Relaxed structures: I41/amd Sn(100) on P4/mbm Nb3Si2(111)

6 cells of Sn(100) on 2 of Nb3Si2(111), with [001] along [1-10]; the film is strained by +1.1% and −0.5% in the plane and −0.4% along its normal. The learned potential PET-MAD placed the film on the substrate, for up to three pairs of terminations. DFT then relaxed up to 6 Å on each side of the interface, with the rest of the substrate held and the rest of the film rigid, and the same atoms of each slab alone.

The interface (Nb60Si40Sn48), relaxed in r2SCAN+rVV10:
148
Lattice="5.9607 7.4013 0 -9.1901 7.4013 0 0 0 38.4" pbc="T T F"
Si -8.02 8.008 7.253
Si -0.445 8.008 7.253
Si -6.551 9.836 7.26
Si 1.024 9.836 7.26
Nb 0.12 2.951 7.862
Si -1.961 4.63 7.854
Nb -1.495 10.352 7.862
Si -3.576 12.031 7.854
Nb -2.701 2.226 8.649
Nb 0.231 5.867 8.646
Nb -4.316 9.628 8.649
Nb -1.383 13.269 8.646
Nb -4.503 4.527 8.729
Nb 3.072 4.527 8.729
Nb -2.396 7.138 8.725
Nb 5.179 7.138 8.725
Si -5.049 7.118 9.019
Si 2.526 7.118 9.019
Nb -7.038 8.717 9.682
Nb 0.537 8.717 9.682
Si -0.487 1.895 10.092
Si 1.025 3.772 10.09
Si -2.102 9.297 10.092
Si -0.59 11.173 10.09
Nb -1.564 4.314 10.52
Nb -3.178 11.715 10.52
Si -3.601 5.95 10.74
Si 3.974 5.95 10.74
Nb -4.322 3.485 11.451
Nb -6.155 5.931 11.461
Nb 1.42 5.931 11.461
Nb -1.346 7.18 11.452
Nb -4.127 8.451 11.461
Nb 3.448 8.451 11.461
Nb -5.937 10.887 11.451
Nb -2.961 14.582 11.452
Si -6.696 8.442 12.183
Si 0.88 8.442 12.183
Nb 0.472 2.67 12.448
Nb -1.143 10.071 12.448
Si -2.124 3.209 12.872
Si -0.607 5.092 12.872
Si -3.739 10.61 12.872
Si -2.222 12.493 12.872
Nb -3.196 5.625 13.313
Nb 4.379 5.625 13.313
Si -5.202 7.24 13.589
Si 2.373 7.24 13.589
Nb -1.366 1.1 14.28
Nb -5.961 4.8 14.28
Nb 1.615 4.801 14.28
Nb -7.792 7.23 14.28
Nb -0.216 7.23 14.28
Nb -2.98 8.501 14.28
Nb -5.745 9.772 14.28
Nb 1.831 9.772 14.28
Si 0.856 2.361 14.972
Si -0.758 9.762 14.972
Nb -1.149 3.976 15.248
Nb -2.764 11.378 15.248
Si -3.742 4.514 15.684
Si -2.231 6.394 15.681
Si -5.357 11.919 15.682
Si -3.842 13.795 15.684
Nb -4.823 6.934 16.126
Nb 2.754 6.935 16.126
Si -6.834 8.554 16.427
Si 0.741 8.554 16.428
Nb -0.238 1.128 17.097
Nb 1.823 3.687 17.088
Nb -7.582 6.114 17.122
Nb -0.012 6.103 17.105
Nb -1.849 8.537 17.087
Nb -4.601 9.813 17.107
Nb 2.965 9.806 17.123
Nb 0.211 11.095 17.098
Si -0.742 3.636 17.79
Si -2.345 11.052 17.79
Nb -2.774 5.285 18.014
Nb -4.389 12.686 18.016
Si -5.361 5.839 18.509
Si 2.199 5.831 18.491
Si -3.863 7.71 18.492
Si 3.707 7.696 18.508
Nb -6.463 8.263 18.963
Nb 1.106 8.254 18.963
Si 0.744 2.449 19.423
Si -0.871 9.854 19.421
Nb -4.562 3.708 19.823
Nb 0.156 4.995 19.83
Nb -1.613 7.362 19.803
Nb -3.486 9.886 19.827
Nb -6.171 11.106 19.808
Nb -3.23 14.768 19.823
Nb -1.87 2.46 19.864
Nb -1.437 12.407 19.864
Si -2.376 4.962 20.578
Si -3.991 12.365 20.578
Nb 3.189 6.52 20.79
Nb -4.321 6.598 20.792
Sn 0.333 7.002 21.908
Sn -7.176 7.083 21.887
Sn 2.106 9.2 21.883
Sn -5.401 9.292 21.935
Sn 1.778 4.299 22.334
Sn -2.44 8.47 22.321
Sn -0.929 0.857 22.383
Sn 0.335 11.824 22.388
Sn -1.027 3.754 22.591
Sn -2.52 11.318 22.584
Sn -3.084 5.802 23.438
Sn 4.252 5.503 23.454
Sn -7.165 7.579 24.829
Sn 1.658 9.093 24.827
Sn -0.244 6.698 24.89
Sn -5.231 9.92 24.942
Sn -0.341 1.923 25.276
Sn -0.578 10.993 25.276
Sn 1.611 4.382 25.418
Sn -2.584 8.559 25.398
Sn -2.53 3.881 25.803
Sn -4.797 6.09 25.771
Sn 3.517 7.036 25.836
Sn -2.95 12.77 25.82
Sn -3.289 2.832 28.444
Sn 0.748 3.142 28.449
Sn -1.302 5.299 28.444
Sn 2.735 5.609 28.449
Sn -7.884 6.533 28.444
Sn -3.847 6.842 28.449
Sn 0.685 7.766 28.444
Sn 4.722 8.076 28.449
Sn -5.897 9 28.444
Sn -1.86 9.309 28.449
Sn -3.91 11.467 28.444
Sn 0.127 11.777 28.449
Sn -0.102 2.084 31.187
Sn -2.417 3.91 31.178
Sn 1.885 4.551 31.187
Sn -4.697 5.784 31.187
Sn -0.43 6.377 31.178
Sn 3.872 7.018 31.187
Sn -7.012 7.611 31.178
Sn -2.71 8.252 31.187
Sn 1.557 8.844 31.178
Sn -5.025 10.078 31.178
Sn -0.723 10.719 31.187
Sn -3.038 12.545 31.178

The strained slab of I41/amd Sn(100) alone (Sn48), relaxed in r2SCAN+rVV10:
48
Lattice="5.9607 7.4013 0 -9.1901 7.4013 0 0 0 21.6" pbc="T T F"
Sn -1.129 0.956 6.607
Sn 0.857 3.423 6.605
Sn -5.724 4.657 6.606
Sn -1.551 5.136 6.603
Sn 2.843 5.889 6.604
Sn -3.738 7.124 6.604
Sn 0.436 7.604 6.603
Sn -6.146 8.836 6.605
Sn -1.752 9.59 6.605
Sn 2.422 10.07 6.601
Sn -4.159 11.304 6.604
Sn -2.173 13.77 6.601
Sn -0.088 2.253 9.28
Sn -2.595 3.844 9.275
Sn 1.899 4.719 9.278
Sn -4.683 5.954 9.28
Sn -0.607 6.311 9.276
Sn 3.885 7.186 9.279
Sn -7.19 7.544 9.275
Sn -2.696 8.42 9.278
Sn 1.38 8.779 9.276
Sn -5.202 10.012 9.277
Sn -0.709 10.887 9.279
Sn -3.215 12.48 9.276
Sn -3.373 2.891 12.263
Sn 0.664 3.201 12.267
Sn -1.386 5.358 12.263
Sn 2.651 5.668 12.267
Sn -7.968 6.592 12.263
Sn -3.931 6.902 12.267
Sn 0.601 7.826 12.263
Sn 4.638 8.135 12.267
Sn -5.981 9.059 12.263
Sn -1.944 9.369 12.267
Sn -3.994 11.526 12.263
Sn 0.043 11.836 12.267
Sn -0.186 2.143 15.005
Sn -2.501 3.969 14.996
Sn 1.801 4.61 15.005
Sn -4.781 5.844 15.005
Sn -0.514 6.436 14.996
Sn 3.788 7.077 15.005
Sn -7.096 7.67 14.996
Sn -2.794 8.311 15.005
Sn 1.473 8.903 14.996
Sn -5.109 10.137 14.996
Sn -0.807 10.778 15.005
Sn -3.122 12.604 14.996

The interface (Nb60Si40Sn48), relaxed in r2SCAN+rVV10:
148
Lattice="5.9607 7.4013 0 -9.1901 7.4013 0 0 0 38.4" pbc="T T F"
Nb -5.47 7.454 7.342
Nb 2.106 7.454 7.342
Si -8.028 7.993 7.474
Si -0.453 7.993 7.474
Si -6.544 9.842 7.479
Si 1.031 9.842 7.479
Nb 0.099 2.967 8.136
Si -1.954 4.623 8.132
Nb -1.516 10.368 8.136
Si -3.569 12.025 8.132
Nb -7.287 5.899 8.893
Nb 0.288 5.899 8.893
Nb -4.336 9.564 8.893
Nb 3.239 9.564 8.893
Nb -4.495 4.559 9.004
Nb 3.08 4.559 9.004
Nb -2.431 7.121 9.003
Nb 5.145 7.121 9.003
Si -5.04 7.109 9.696
Si 2.535 7.109 9.696
Nb -7.08 8.748 9.956
Nb 0.495 8.748 9.956
Si -0.489 1.897 10.366
Si 1.023 3.773 10.364
Si -2.104 9.298 10.366
Si -0.592 11.174 10.364
Nb -1.556 4.306 10.801
Nb -3.17 11.707 10.801
Si -3.548 5.907 11.069
Si 4.027 5.907 11.069
Nb -8.91 7.18 11.728
Nb -1.335 7.18 11.728
Nb -5.934 10.875 11.726
Nb 1.642 10.875 11.726
Nb -6.15 5.907 11.774
Nb 1.425 5.907 11.774
Nb -4.103 8.45 11.774
Nb 3.473 8.45 11.774
Si -6.701 8.447 12.474
Si 0.874 8.447 12.474
Nb 0.465 2.676 12.731
Nb -1.149 10.077 12.731
Si -2.124 3.209 13.172
Si -0.607 5.092 13.172
Si -3.739 10.61 13.172
Si -2.222 12.493 13.172
Nb -3.196 5.625 13.613
Nb 4.379 5.625 13.613
Si -5.202 7.24 13.889
Si 2.373 7.24 13.889
Nb -1.366 1.1 14.581
Nb -5.961 4.8 14.581
Nb 1.615 4.801 14.581
Nb -7.792 7.23 14.581
Nb -0.216 7.23 14.581
Nb -2.98 8.501 14.581
Nb -5.745 9.772 14.581
Nb 1.831 9.772 14.581
Si 0.856 2.361 15.272
Si -0.758 9.762 15.272
Nb -2.777 11.391 15.539
Nb -1.16 3.975 15.555
Si -3.729 4.501 15.982
Si -2.211 6.381 15.984
Si -5.358 11.91 15.986
Si -3.839 13.798 15.988
Nb -4.802 6.92 16.421
Nb 2.77 6.921 16.451
Si -6.828 8.554 16.64
Si 0.754 8.546 16.701
Nb -0.235 1.128 17.396
Nb 1.818 3.691 17.383
Nb -7.566 6.114 17.413
Nb 0.029 6.103 17.441
Nb -1.851 8.533 17.351
Nb -4.592 9.786 17.405
Nb 2.977 9.773 17.449
Nb 0.214 11.106 17.361
Si -0.753 3.64 18.107
Si -2.359 11.056 18.069
Nb -2.781 5.277 18.308
Nb -4.389 12.673 18.311
Si -5.342 5.844 18.87
Si 2.261 5.802 18.936
Si -3.86 7.676 18.869
Si 3.744 7.665 18.936
Nb -6.489 8.276 19.07
Nb 1.12 8.264 19.2
Si -0.846 9.859 19.512
Si 0.729 2.449 19.639
Nb 0.149 4.996 20.146
Nb -1.545 7.421 20.108
Nb -3.412 9.853 20.135
Nb -1.45 12.398 20.14
Nb -1.849 2.494 20.212
Nb -6.145 10.951 20.191
Nb 1.356 11.098 20.163
Nb -9.139 7.382 20.277
Si -2.565 5.168 20.842
Si -4.078 12.391 20.814
Sn -6.376 8.14 21.858
Sn 0.332 7.173 22.235
Sn -1.12 10.253 22.231
Sn 3.781 7.053 22.346
Sn -5.097 5.435 22.392
Sn -3.092 7.722 22.416
Sn 2.111 9.507 22.392
Sn 1.8 4.542 22.599
Sn 0.121 1.556 22.738
Sn -1.23 4.072 22.782
Sn -4.678 10.438 22.782
Sn -2.327 13.178 22.857
Sn 0.61 7.581 25.227
Sn -5.268 5.029 25.3
Sn 3.324 6.303 25.311
Sn -3.254 7.55 25.313
Sn -1.246 9.974 25.303
Sn 2.568 10.097 25.296
Sn 1.324 3.841 25.444
Sn -5.814 9.086 25.433
Sn -3.764 11.591 25.378
Sn -0.76 1.289 25.502
Sn -1.33 5.247 25.478
Sn -7.702 6.736 25.602
Sn 0.024 2.193 28.32
Sn -2.026 4.351 28.315
Sn 2.011 4.66 28.32
Sn -4.571 5.894 28.32
Sn -0.039 6.818 28.315
Sn 3.998 7.127 28.32
Sn -6.621 8.051 28.315
Sn -2.584 8.361 28.32
Sn 1.948 9.285 28.315
Sn -4.634 10.518 28.315
Sn -0.597 10.828 28.32
Sn -2.647 12.986 28.315
Sn -3.141 2.961 31.049
Sn -1.154 5.428 31.049
Sn -7.736 6.662 31.049
Sn 0.833 7.896 31.049
Sn -5.749 9.129 31.049
Sn -3.762 11.596 31.049
Sn -0.826 1.135 31.058
Sn 1.161 3.602 31.058
Sn -5.421 4.836 31.058
Sn 3.148 6.07 31.058
Sn -3.434 7.303 31.058
Sn -1.447 9.77 31.058

The interface (Nb60Si40Sn48), relaxed in r2SCAN+rVV10:
148
Lattice="5.9607 7.4013 0 -9.1901 7.4013 0 0 0 38.4" pbc="T T F"
Si -0.388 3.362 7.221
Si -2.003 10.764 7.221
Nb -7.521 9.114 7.35
Nb 0.055 9.114 7.35
Nb -1.038 0.954 8.152
Nb -2.854 3.231 8.215
Nb 1.825 4.508 8.154
Nb -0.783 5.797 8.212
Nb -2.652 8.355 8.152
Nb -4.468 10.633 8.215
Nb 0.211 11.909 8.154
Nb -2.398 13.199 8.212
Si -3.449 5.828 8.402
Si 4.127 5.828 8.402
Nb -5.449 7.444 9.071
Nb 2.126 7.444 9.071
Si -8.038 7.984 9.517
Si -0.463 7.984 9.517
Si -6.534 9.852 9.522
Si 1.041 9.852 9.522
Nb 0.062 3.003 9.92
Nb -1.553 10.405 9.92
Si -1.992 4.654 10.17
Si -3.606 12.055 10.17
Nb -2.698 2.175 10.854
Nb -4.551 4.622 10.867
Nb 3.024 4.622 10.867
Nb 0.28 5.873 10.853
Nb -2.507 7.163 10.866
Nb 5.069 7.163 10.866
Nb -4.313 9.577 10.854
Nb -1.335 13.274 10.853
Si -5.075 7.137 11.572
Si 2.5 7.137 11.572
Nb -7.096 8.763 11.868
Nb 0.479 8.763 11.868
Si -0.487 1.907 12.287
Si 1.013 3.77 12.286
Si -2.102 9.308 12.287
Si -0.602 11.171 12.286
Nb -1.582 4.324 12.723
Nb -3.197 11.726 12.723
Si -3.588 5.94 12.999
Si 3.988 5.94 12.999
Nb -4.346 3.5 13.691
Nb -6.177 5.93 13.691
Nb 1.398 5.93 13.691
Nb -8.941 7.201 13.691
Nb -1.366 7.201 13.691
Nb -4.13 8.472 13.691
Nb 3.446 8.472 13.691
Nb -5.961 10.901 13.691
Si -6.719 8.462 14.382
Si 0.856 8.462 14.382
Nb 0.465 2.676 14.658
Nb -1.149 10.077 14.658
Si -2.124 3.209 15.099
Si -0.607 5.092 15.099
Si -3.739 10.61 15.099
Si -2.222 12.493 15.099
Nb -3.203 5.623 15.533
Nb 4.378 5.61 15.552
Si -5.217 7.25 15.823
Si 2.361 7.247 15.808
Nb -1.352 1.094 16.501
Nb 1.629 4.799 16.516
Nb -7.786 7.228 16.517
Nb -0.232 7.226 16.487
Nb -2.989 8.507 16.522
Nb -5.725 9.774 16.537
Nb 1.826 9.775 16.488
Nb -0.012 12.197 16.516
Si 0.891 2.35 17.202
Si -0.729 9.742 17.195
Nb -1.162 3.981 17.419
Nb -2.766 11.372 17.458
Si -3.751 4.506 17.883
Si -2.251 6.368 17.886
Si -3.827 13.769 17.915
Si -5.323 11.909 17.952
Nb 2.761 6.955 18.325
Nb -4.867 6.918 18.364
Si 0.745 8.526 18.804
Si -6.836 8.565 18.833
Nb -0.29 1.151 19.199
Nb -2.936 2.4 19.213
Nb 1.789 3.77 19.235
Nb -0.031 6.048 19.232
Nb -1.893 8.53 19.19
Nb 0.202 11.071 19.267
Nb -1.607 13.451 19.301
Nb -4.594 9.842 19.422
Si -0.734 3.628 20.042
Si -2.335 11.023 20.053
Nb -2.824 5.232 20.196
Nb -4.364 12.769 20.28
Si -5.404 5.758 20.742
Si 2.079 6.035 20.696
Si -3.854 7.69 20.672
Si 3.709 7.828 20.773
Sn -1.11 7.235 21.682
Sn 0.718 1.823 21.849
Sn 2.117 10.17 21.862
Sn 2.852 3.829 21.995
Sn -1.927 13.598 22.238
Sn -0.765 10.029 22.265
Sn -5.397 8.455 22.744
Sn -0.978 4.227 22.842
Sn -3.562 11.001 22.791
Sn -3.692 5.912 23.078
Sn 4.6 7.262 23.225
Sn 1.203 6.322 23.277
Sn -2.756 2.698 24.841
Sn 1.944 3.688 25.157
Sn -7.289 6.472 25.216
Sn -0.808 9.838 25.293
Sn -0.038 1.467 25.574
Sn -2.625 7.527 25.599
Sn -4.859 4.709 25.709
Sn 3.691 6.019 25.742
Sn -5.269 8.893 25.74
Sn -0.691 5.262 25.814
Sn 1.361 7.896 25.81
Sn -3.224 11.531 25.753
Sn 0.519 2.062 28.519
Sn -1.531 4.219 28.515
Sn 2.506 4.529 28.519
Sn -4.076 5.762 28.519
Sn 0.456 6.686 28.515
Sn 4.493 6.996 28.519
Sn -6.126 7.92 28.515
Sn -2.089 8.229 28.519
Sn 2.443 9.153 28.515
Sn -4.139 10.387 28.515
Sn -0.102 10.696 28.519
Sn -2.152 12.854 28.515
Sn -2.646 2.83 31.249
Sn -0.659 5.297 31.249
Sn -7.241 6.53 31.249
Sn 1.328 7.764 31.249
Sn -5.254 8.997 31.249
Sn -3.267 11.465 31.249
Sn -0.331 1.004 31.258
Sn 1.656 3.471 31.258
Sn -4.926 4.704 31.258
Sn 3.643 5.938 31.258
Sn -2.939 7.171 31.258
Sn -0.952 9.639 31.258
